Relaxed surfaces of CrB (Cmcm)

Miller indices refer to the conventional cell with roughly a = 2.9 Å, b = 7.8 Å, c = 2.9 Å. A slab's termination, or an adsorbate's site, needn't be the most stable one. Unless it was free, the lattice is the bulk crystal's, which may come from another functional.

A (111) slab (24 B and 24 Cr atoms), relaxed in r2SCAN:
48
Lattice="4.1687 0 0 2.0322 7.9726 0 0 0 24.9658" pbc="T T F"
B 4.25 0.549 7.164
B 5.266 4.535 7.164
Cr 1.135 2.438 7.441
Cr 2.151 6.424 7.441
Cr 2.141 0.036 7.748
B 3.252 1.86 7.651
Cr 3.157 4.023 7.748
B 4.268 5.847 7.651
B 4.13 2.677 9.127
B 5.147 6.664 9.127
Cr 4.241 0.554 9.339
Cr 5.257 4.54 9.339
Cr 2.104 2.149 9.671
Cr 3.12 6.135 9.671
B 2.18 0.007 9.855
B 3.196 3.993 9.855
B 3.126 0.819 11.121
B 4.143 4.805 11.121
Cr 4.219 2.665 11.272
Cr 5.235 6.651 11.272
Cr 1.082 0.282 11.704
Cr 2.098 4.268 11.704
B 2.177 2.125 11.854
B 3.193 6.111 11.854
B 3.142 2.932 13.112
B 4.158 6.918 13.112
Cr 3.221 0.789 13.262
Cr 4.237 4.775 13.262
Cr 1.1 2.392 13.694
Cr 2.116 6.378 13.694
B 1.177 0.252 13.844
B 2.193 4.238 13.844
B 2.123 1.064 15.111
B 3.139 5.05 15.111
Cr 3.215 2.908 15.295
Cr 4.231 6.894 15.295
Cr 4.231 0.517 15.627
Cr 5.247 4.503 15.627
B 1.189 2.379 15.839
B 2.205 6.366 15.839
Cr 2.162 1.034 17.218
Cr 3.178 5.021 17.218
B 2.067 3.196 17.315
B 3.083 7.183 17.315
Cr 4.184 2.619 17.525
Cr 5.2 6.605 17.525
B 4.222 0.522 17.802
B 5.238 4.508 17.802

A (010) slab (12 B and 12 Cr atoms), relaxed in r2SCAN:
24
Lattice="2.9052 0 0 0 5.825 0 0 0 24.3658" pbc="T T F"
Cr 0 0.709 7.115
Cr 0 3.621 7.115
B 1.453 2.164 7.778
B 1.453 5.077 7.778
B 1.453 0.709 8.77
B 1.453 3.621 8.77
Cr 0 2.164 9.416
Cr 0 5.077 9.416
Cr 1.453 0.713 11.047
Cr 1.453 3.625 11.047
B 0 2.167 11.677
B 0 5.08 11.677
B 0 0.713 12.689
B 0 3.626 12.689
Cr 1.453 2.168 13.318
Cr 1.453 5.08 13.318
Cr 0 0.716 14.95
Cr 0 3.629 14.95
B 1.453 2.172 15.596
B 1.453 5.084 15.596
B 1.453 0.716 16.588
B 1.453 3.629 16.588
Cr 0 2.172 17.25
Cr 0 5.084 17.25

A (130) slab (24 B and 24 Cr atoms), relaxed in r2SCAN:
48
Lattice="5.825 0 0 -0.0053 5.8531 0 0 0 24.7322" pbc="T T F"
B 0.714 3.576 7.157
B 3.627 3.576 7.157
Cr 0.694 1.411 7.43
Cr 3.607 1.411 7.43
B 2.176 2.933 7.63
B 5.088 2.933 7.63
Cr 2.189 5.062 7.659
Cr 5.101 5.062 7.659
B 0.738 5.726 9.089
B 3.65 5.726 9.089
Cr 0.749 3.55 9.352
Cr 3.662 3.55 9.352
Cr 2.197 1.401 9.587
Cr 5.11 1.401 9.587
B 2.196 5.053 9.836
B 5.108 5.053 9.836
B 0.731 2.052 11.018
B 3.643 2.052 11.018
Cr 0.735 5.733 11.285
Cr 3.648 5.733 11.285
Cr 2.192 3.557 11.515
Cr 5.104 3.557 11.515
B 2.189 1.38 11.778
B 5.101 1.38 11.778
B 0.735 4.218 12.954
B 3.647 4.218 12.954
Cr 0.732 2.041 13.217
Cr 3.644 2.041 13.217
Cr 2.182 5.719 13.448
Cr 5.095 5.719 13.448
B 2.192 3.546 13.714
B 5.105 3.546 13.714
B 0.727 0.546 14.896
B 3.64 0.546 14.896
Cr 0.726 4.197 15.145
Cr 3.638 4.197 15.145
Cr 2.174 2.049 15.381
Cr 5.086 2.049 15.381
B 2.18 5.725 15.644
B 5.092 5.725 15.644
Cr 0.735 0.537 17.073
Cr 3.647 0.537 17.073
B 0.747 2.665 17.102
B 3.66 2.665 17.102
Cr 2.229 4.188 17.303
Cr 5.142 4.188 17.303
B 2.209 2.023 17.575
B 5.121 2.023 17.575

A (131) slab (28 B and 28 Cr atoms), relaxed in r2SCAN:
56
Lattice="5.8531 0 0 -1.5217 6.995 0 0 0 24.5672" pbc="T T F"
Cr 0.811 2.601 7.193
Cr 2.977 6.098 7.193
B 3.019 2.397 7.378
B -0.668 5.894 7.378
B 0.25 0.495 7.497
B 2.416 3.992 7.497
Cr 2.303 0.47 7.899
Cr 4.469 3.967 7.899
Cr 4.48 1.486 8.697
Cr 0.793 4.984 8.697
B 0.776 1.342 8.97
B 2.941 4.84 8.97
B 0.128 2.973 9.155
B 2.294 6.471 9.155
Cr 2.287 2.844 9.398
Cr 4.453 6.342 9.398
Cr 2.305 0.412 10.359
Cr 4.471 3.909 10.359
B 4.484 0.278 10.576
B 0.797 3.775 10.576
B 3.812 1.903 10.737
B 0.125 5.401 10.737
Cr 0.128 1.761 10.977
Cr 2.294 5.259 10.977
Cr 2.308 2.841 11.989
Cr 4.474 6.338 11.989
B 4.479 2.693 12.188
B 0.792 6.191 12.188
B 1.642 0.834 12.379
B 3.808 4.331 12.379
Cr 3.813 0.686 12.578
Cr 0.126 4.184 12.578
Cr 0.14 1.766 13.59
Cr 2.306 5.264 13.59
B 2.309 1.624 13.831
B 4.475 5.122 13.831
B 1.637 3.25 13.991
B 3.803 6.747 13.991
Cr 3.816 3.116 14.209
Cr 0.129 6.613 14.209
Cr 3.834 0.683 15.169
Cr 0.147 4.181 15.169
B 0.14 0.554 15.412
B 2.306 4.051 15.412
B 5.346 2.185 15.597
B 1.658 5.683 15.597
Cr 1.641 2.041 15.871
Cr 3.807 5.538 15.871
Cr 3.818 3.058 16.669
Cr 0.131 6.555 16.669
B 0.018 3.032 17.07
B 2.184 6.53 17.07
B 3.102 1.131 17.189
B -0.585 4.628 17.189
Cr 5.31 0.927 17.374
Cr 1.623 4.424 17.374
